Relaxed crystal structures

SrLu2Te4 (Pnma), relaxed in r2SCAN:
{"group": "Pnma", "cell": {"a": 13.544, "b": 4.355, "c": 15.805}, "sites": [["Sr", "4c", 0.2397, 0.25, 0.1708], ["Lu", "4c", 0.055, 0.25, 0.3877], ["Lu", "4c", 0.0862, 0.25, 0.9059], ["Te", "4c", 0.0944, 0.25, 0.5744], ["Te", "4c", 0.2978, 0.25, 0.8358], ["Te", "4c", 0.3739, 0.25, 0.5345], ["Te", "4c", 0.4668, 0.25, 0.2855]]}

BaLu2Te4 (Pnma), relaxed in PBEsol:
{"group": "Pnma", "cell": {"a": 13.435, "b": 4.345, "c": 15.816}, "sites": [["Ba", "4c", 0.2378, 0.25, 0.1712], ["Lu", "4c", 0.0574, 0.25, 0.3906], ["Lu", "4c", 0.0809, 0.25, 0.9043], ["Te", "4c", 0.0916, 0.25, 0.5759], ["Te", "4c", 0.2957, 0.25, 0.8435], ["Te", "4c", 0.373, 0.25, 0.5288], ["Te", "4c", 0.472, 0.25, 0.2841]]}
